Relaxed structures from a DFT study of SiH4 adsorbed on α-cristobalite SiO2(101) with 2.4 OSiMe3 and 2.4 OH per nm²

They can include metastable forms and reference structures, such as a clean host or a free molecule. Learned potentials proposed many of the starting structures, and made any amorphous part.

A slab (C12H52O64Si37), relaxed in r2SCAN+rVV10 with the first 40 atoms held:
165
Lattice="12.8567 0 0 -2.0524 12.6918 0 0 0 29" pbc="T T F"
H 7.08 2.814 5
H 3.353 5.987 5
H -0.375 9.16 5
H 8.755 12.333 5
H 1.73 0.184 5.474
H 10.859 3.357 5.474
H 7.132 6.53 5.474
H 3.405 9.703 5.474
O 5.86 1.102 6.332
O 2.133 4.275 6.332
O 11.262 7.448 6.332
O 7.535 10.621 6.332
Si 6.589 2.542 6.355
Si 2.862 5.715 6.355
Si -0.866 8.888 6.355
Si 8.264 12.061 6.355
Si 2.254 0.294 6.843
O 9.267 0.518 6.773
Si 11.383 3.467 6.843
O 5.539 3.691 6.773
Si 7.656 6.64 6.843
O 1.812 6.864 6.773
Si 3.929 9.813 6.843
O 10.941 10.037 6.773
O 0 2.816 6.898
O 9.129 5.989 6.898
O 5.402 9.162 6.898
O 1.675 12.335 6.898
Si 5.232 0.017 7.345
O 2.383 1.84 7.29
Si 1.505 3.19 7.345
O 11.512 5.013 7.29
Si 10.634 6.363 7.345
O 7.785 8.186 7.29
Si 6.907 9.536 7.345
O 4.058 11.358 7.29
O 7.806 2.577 7.414
O 4.078 5.75 7.414
O 0.351 8.923 7.414
O 9.48 12.096 7.414
Si 9.104 1.722 7.835
Si 5.377 4.892 7.845
Si 1.649 8.068 7.838
O 10.41 2.672 7.866
O 6.681 5.846 7.866
O 2.957 9.016 7.866
Si 10.778 11.235 7.852
O -0.775 12.191 7.866
O 5.273 0.637 8.836
O 10.663 7.007 8.827
O 6.939 10.156 8.843
O 1.518 3.796 8.854
O 8.89 1.114 9.309
O 5.188 4.292 9.331
O 1.434 7.476 9.32
O 10.594 10.632 9.339
O 9.656 5.049 10.221
O 5.904 8.211 10.245
O 2.14 11.4 10.241
Si 4.854 0.181 10.327
O 0.517 1.88 10.329
Si 10.27 6.543 10.322
Si 6.527 9.7 10.338
Si 1.147 3.367 10.369
O 11.118 0.568 10.639
O 3.657 6.924 10.642
Si 9.617 1.144 10.745
O 7.404 3.77 10.701
Si 5.89 4.318 10.786
Si 2.161 7.514 10.759
O -0.089 10.085 10.771
Si -1.601 10.65 10.816
O 3.752 1.2 10.919
O 9.151 7.527 10.946
O 0.049 4.366 11.016
O 5.415 10.699 10.954
Si 8.9 4.051 11.25
O 6.145 0.227 11.292
Si 12.567 0.863 11.296
O 9.702 2.652 11.329
O 2.456 3.434 11.312
O 11.576 6.605 11.262
Si 5.123 7.216 11.256
O 7.8 9.744 11.323
Si 1.409 10.406 11.295
O 5.934 5.825 11.383
O 2.238 9.018 11.354
O -1.537 12.16 11.401
O 8.756 0.215 11.732
O 5.043 3.368 11.771
O 1.316 6.583 11.759
O 10.373 9.718 11.792
Si 5.337 12.05 11.846
Si 3.672 2.515 11.857
Si -0.058 5.741 11.867
Si 9.017 8.843 11.886
O 12.451 1.437 12.812
O 8.927 4.65 12.754
O 5.054 7.827 12.758
O 1.445 11.017 12.797
H 12.076 2.314 12.941
H 8.456 5.471 12.926
H 4.658 8.696 12.879
H 1.022 11.865 12.966
O 3.431 2.048 13.374
O -0.301 5.443 13.427
O 8.737 8.389 13.395
H -0.039 8.543 13.428
O 5.145 11.693 13.399
H 7.698 2.127 13.625
H 6.001 1.76 13.94
H 11.141 8.223 13.872
H 3.953 5.048 14.096
C -0.689 8.173 14.226
H 10.429 11.14 14.194
H 9.887 0.301 14.327
H 6.873 6.037 14.268
H 6.353 9.858 14.337
C 7.008 1.694 14.355
H 1.035 3.788 14.357
H -0.466 12.57 14.352
H 2.261 6.904 14.469
H 5.323 4.075 14.634
Si -0.157 6.469 14.742
Si 5.433 12.629 14.755
Si 3.244 2.782 14.859
C 4.284 4.33 14.852
Si 8.054 8.12 14.881
H 0.878 2.173 15.043
H 8.435 5.625 15.021
C 7.596 6.321 15.039
C 1.436 3.107 15.109
H -0.588 8.868 15.063
C 6.505 9.121 15.126
Si -1.567 11.925 15.105
H 7.052 2.326 15.247
H 5.627 8.475 15.151
C 7.25 12.617 15.171
C 1.613 6.615 15.3
H 7.632 11.628 15.428
H 2.012 5.704 15.741
H 10.591 5.661 15.747
H 12.543 0.271 15.797
H 4.259 4.839 15.818
H 3.342 11.837 15.783
H 9.493 0.587 16.02
H 7.085 6.184 15.997
H 3.357 0.635 16.09
H 1.252 3.54 16.095
C 11.633 5.714 16.065
H 1.677 7.407 16.052
H 10.217 8.07 16.137
H 6.561 9.656 16.076
H -0.973 11.031 16.131
C 4.386 11.887 16.099
H 4.904 1.48 16.176
C 3.824 1.617 16.186
C 9.273 8.607 16.2
H 9.49 9.677 16.153
H 11.965 4.696 16.278
H 4.71 10.87 16.323
H 11.675 6.284 16.997
H 4.432 12.467 17.023
H 3.548 2.018 17.165
H 8.834 8.404 17.181

A slab (C12H52O64Si37), relaxed in r2SCAN+rVV10 with the first 40 atoms held:
165
Lattice="12.8567 0 0 -2.0524 12.6918 0 0 0 29" pbc="T T F"
H 7.08 2.814 5
H 3.353 5.987 5
H -0.375 9.16 5
H 8.755 12.333 5
H 1.73 0.184 5.474
H 10.859 3.357 5.474
H 7.132 6.53 5.474
H 3.405 9.703 5.474
O 5.86 1.102 6.332
O 2.133 4.275 6.332
O 11.262 7.448 6.332
O 7.535 10.621 6.332
Si 6.589 2.542 6.355
Si 2.862 5.715 6.355
Si -0.866 8.888 6.355
Si 8.264 12.061 6.355
Si 2.254 0.294 6.843
O 9.267 0.518 6.773
Si 11.383 3.467 6.843
O 5.539 3.691 6.773
Si 7.656 6.64 6.843
O 1.812 6.864 6.773
Si 3.929 9.813 6.843
O 10.941 10.037 6.773
O 0 2.816 6.898
O 9.129 5.989 6.898
O 5.402 9.162 6.898
O 1.675 12.335 6.898
Si 5.232 0.017 7.345
O 2.383 1.84 7.29
Si 1.505 3.19 7.345
O 11.512 5.013 7.29
Si 10.634 6.363 7.345
O 7.785 8.186 7.29
Si 6.907 9.536 7.345
O 4.058 11.358 7.29
O 7.806 2.577 7.414
O 4.078 5.75 7.414
O 0.351 8.923 7.414
O 9.48 12.096 7.414
Si 9.104 1.725 7.83
Si 5.376 4.891 7.848
Si 1.647 8.066 7.842
O 10.412 2.671 7.866
O 6.681 5.844 7.866
O 2.956 9.015 7.867
Si 10.777 11.235 7.853
O -0.773 12.188 7.866
O 5.277 0.635 8.834
O 1.56 3.808 8.841
O 10.693 6.99 8.835
O 6.912 10.149 8.854
O 8.871 1.137 9.306
O 5.176 4.301 9.338
O 1.42 7.475 9.324
O 10.577 10.642 9.343
O 0.505 1.878 10.249
O 9.561 5.075 10.19
Si 4.835 0.206 10.323
Si 1.125 3.368 10.332
Si 10.232 6.543 10.315
O 5.818 8.252 10.269
O 2.116 11.425 10.266
Si 6.484 9.724 10.356
O 11.098 0.602 10.617
Si 9.604 1.187 10.738
O 3.596 6.914 10.709
O 7.345 3.764 10.765
Si 5.839 4.341 10.812
Si 2.1 7.513 10.787
O -0.121 10.108 10.782
Si -1.632 10.676 10.827
O 3.732 1.248 10.868
O 0.004 4.383 10.896
O 9.13 7.58 10.873
O 5.398 10.745 10.994
O 6.113 0.266 11.303
Si 12.553 0.899 11.257
O 9.684 2.697 11.323
O 2.379 3.431 11.347
Si 8.853 4.081 11.255
O 11.484 6.553 11.332
Si 5.069 7.239 11.287
O 7.756 9.747 11.347
Si 1.377 10.422 11.305
O 5.904 5.858 11.386
O 2.189 9.025 11.362
O -1.569 12.19 11.401
O 8.741 0.266 11.723
O 4.96 3.423 11.802
O 1.222 6.598 11.776
O 10.338 9.753 11.809
Si 3.618 2.522 11.857
Si -0.111 5.685 11.853
Si 8.996 8.851 11.869
Si 5.32 12.113 11.862
O 12.451 1.54 12.741
O 8.908 4.715 12.748
H 12.107 2.434 12.835
O 5.023 7.853 12.789
O 1.406 11.029 12.812
H 8.381 5.501 12.921
H 4.553 8.684 12.921
H 1.097 11.929 12.957
O 3.377 1.968 13.345
H 7.557 2.311 13.431
O -0.303 5.197 13.373
O 8.751 8.318 13.36
O 5.152 11.854 13.439
H -0.148 8.151 13.699
H 10.977 7.921 13.924
H 5.958 1.863 14.018
H 6.555 6.239 14.005
H 2.128 8.222 14.14
H 6.263 9.788 14.115
H 3.451 4.932 14.194
H 9.911 1.175 14.299
C 7.016 1.884 14.28
H 7.966 12.115 14.298
C -0.908 7.781 14.393
H 3.707 10.025 14.383
H 0.745 3.276 14.556
Si 7.672 0.185 14.68
H 4.955 4.176 14.722
C 9.539 0.272 14.789
Si -0.555 6.003 14.815
Si 7.978 8.12 14.815
Si 3.102 2.569 14.877
C 3.886 4.258 14.938
C 7.183 6.435 14.877
H 0.866 1.567 14.962
H 10.023 5.062 15.044
H 7.9 5.621 14.999
C 6.723 9.46 15.045
H 7.15 2.571 15.12
Si 2.722 9.182 15.093
C 1.272 2.556 15.184
H 1.86 6.232 15.347
H -0.866 8.417 15.279
H 7.192 10.329 15.509
C 10.933 5.055 15.644
H 11.252 4.012 15.74
H 6.518 6.403 15.745
H 5.925 9.119 15.708
H 1.67 10.024 15.71
H 9.879 0.294 15.828
H 3.622 0.377 15.89
H 3.774 4.729 15.917
C 0.96 5.959 15.897
C 3.891 1.415 16.102
H 4.976 1.489 16.11
H 9.73 9.244 16.148
H 3.807 12.029 16.142
H 1.054 2.783 16.23
C 9.197 8.292 16.21
H 3.421 8.424 16.165
H 9.932 7.491 16.255
C 4.877 12.211 16.252
H 1.126 4.987 16.359
H 10.704 5.421 16.647
H 5.348 11.277 16.556
H 0.834 6.692 16.7
H 7.06 0.24 17.064
H 3.533 1.645 17.11
H 8.639 8.288 17.152

A slab (C12H52O64Si37), relaxed in r2SCAN+rVV10 with the first 40 atoms held:
165
Lattice="12.8567 0 0 -2.0524 12.6918 0 0 0 29" pbc="T T F"
H 7.08 2.814 5
H 3.353 5.987 5
H -0.375 9.16 5
H 8.755 12.333 5
H 1.73 0.184 5.474
H 10.859 3.357 5.474
H 7.132 6.53 5.474
H 3.405 9.703 5.474
O 5.86 1.102 6.332
O 2.133 4.275 6.332
O 11.262 7.448 6.332
O 7.535 10.621 6.332
Si 6.589 2.542 6.355
Si 2.862 5.715 6.355
Si -0.866 8.888 6.355
Si 8.264 12.061 6.355
Si 2.254 0.294 6.843
O 9.267 0.518 6.773
Si 11.383 3.467 6.843
O 5.539 3.691 6.773
Si 7.656 6.64 6.843
O 1.812 6.864 6.773
Si 3.929 9.813 6.843
O 10.941 10.037 6.773
O 0 2.816 6.898
O 9.129 5.989 6.898
O 5.402 9.162 6.898
O 1.675 12.335 6.898
Si 5.232 0.017 7.345
O 2.383 1.84 7.29
Si 1.505 3.19 7.345
O 11.512 5.013 7.29
Si 10.634 6.363 7.345
O 7.785 8.186 7.29
Si 6.907 9.536 7.345
O 4.058 11.358 7.29
O 7.806 2.577 7.414
O 4.078 5.75 7.414
O 0.351 8.923 7.414
O 9.48 12.096 7.414
Si 9.103 1.718 7.843
Si 5.375 4.891 7.847
Si 1.648 8.071 7.832
O 10.408 2.671 7.867
O 6.682 5.842 7.866
O 2.958 9.015 7.865
Si 10.777 11.235 7.853
O -0.774 12.19 7.865
O 5.291 0.632 8.84
O 10.671 6.987 8.835
O 6.984 10.156 8.835
O 1.493 3.809 8.854
O 8.891 1.108 9.319
O 5.164 4.298 9.333
O 1.408 7.496 9.313
O 10.584 10.642 9.345
O 5.919 8.206 10.212
O 2.091 11.405 10.197
Si 4.829 0.174 10.317
O 0.434 1.909 10.289
O 9.612 5.076 10.277
Si 10.256 6.558 10.334
Si 6.528 9.699 10.312
Si 1.098 3.38 10.366
O 3.643 6.962 10.59
O 11.069 0.562 10.732
O 7.356 3.782 10.717
Si 2.149 7.54 10.741
Si 9.566 1.143 10.784
Si 5.842 4.33 10.8
O -0.123 10.09 10.796
Si -1.625 10.681 10.828
O 5.389 10.713 10.839
O 3.729 1.21 10.88
O 9.153 7.586 10.907
O 0.022 4.382 11.056
Si 5.101 7.243 11.226
O 6.078 0.181 11.339
Si 12.545 0.892 11.309
O 9.642 2.659 11.345
O 2.404 3.415 11.314
Si 8.845 4.06 11.281
O 11.551 6.617 11.293
Si 1.384 10.427 11.282
O 5.88 5.838 11.393
O 2.213 9.04 11.354
O 7.758 9.76 11.351
O -1.54 12.198 11.39
O 1.316 6.594 11.731
O 8.676 0.221 11.761
Si 3.629 2.504 11.844
O 4.988 3.38 11.782
O 10.331 9.783 11.82
Si 5.294 11.993 11.825
Si -0.064 5.773 11.889
Si 8.998 8.87 11.886
O 4.995 7.893 12.706
O 12.516 1.504 12.811
O 8.84 4.631 12.8
H 4.671 8.795 12.802
O 1.443 11.088 12.765
H 12.19 2.403 12.921
H 1.055 11.962 12.885
H 8.473 5.504 12.963
O 3.377 1.989 13.345
H 0.054 8.637 13.25
O 5.118 11.445 13.325
O 8.728 8.348 13.371
O -0.255 5.558 13.474
H 7.433 1.74 13.849
H 11.306 8.342 13.904
H 5.712 1.387 14
H 9.769 1.785 14.077
H 2.505 6.921 14.117
C -0.488 8.325 14.146
H 1.065 3.814 14.341
H 4.129 4.864 14.289
C 6.678 1.284 14.496
H 11.167 3.705 14.503
H 6.253 9.565 14.629
Si 0.098 6.65 14.699
H 5.395 3.759 14.816
Si 5.042 12.191 14.816
Si 3.197 2.637 14.872
H 5.84 7.88 14.919
H -0.299 9.084 14.909
H 0.797 2.217 15.041
C 4.37 4.08 15.011
H 7.576 5.812 15.002
H 9.338 5.912 15.025
C 1.928 6.732 15.024
Si 8.284 8.184 14.959
H 7.516 12.196 14.955
Si 10.301 2.679 15.125
C 1.42 3.112 15.096
C 6.514 8.684 15.214
H 2.784 11.288 15.246
H 6.657 1.865 15.421
C 8.425 6.379 15.396
H 2.306 5.821 15.486
H 9.498 10.246 15.607
H 2.126 7.558 15.715
C 6.698 12.1 15.672
H 4.047 10.201 15.829
C 3.747 11.251 15.761
H 2.976 0.412 15.912
H 9.184 3.328 15.852
H 4.338 4.528 16.007
C 9.417 9.231 16.004
C 3.56 1.312 16.125
H 11.104 1.884 16.088
H 1.267 3.565 16.079
H 10.423 8.815 16.063
H 4.609 1.028 16.174
H 11.019 6.114 16.191
H 6.84 11.173 16.226
C -0.751 6.081 16.255
H 6.34 8.908 16.27
H 8.844 0.233 16.384
H -0.461 5.059 16.507
H 8.408 6.251 16.483
H 3.612 11.626 16.778
H 9.025 9.303 17.021
H 3.26 1.664 17.115
H -0.447 6.726 17.085
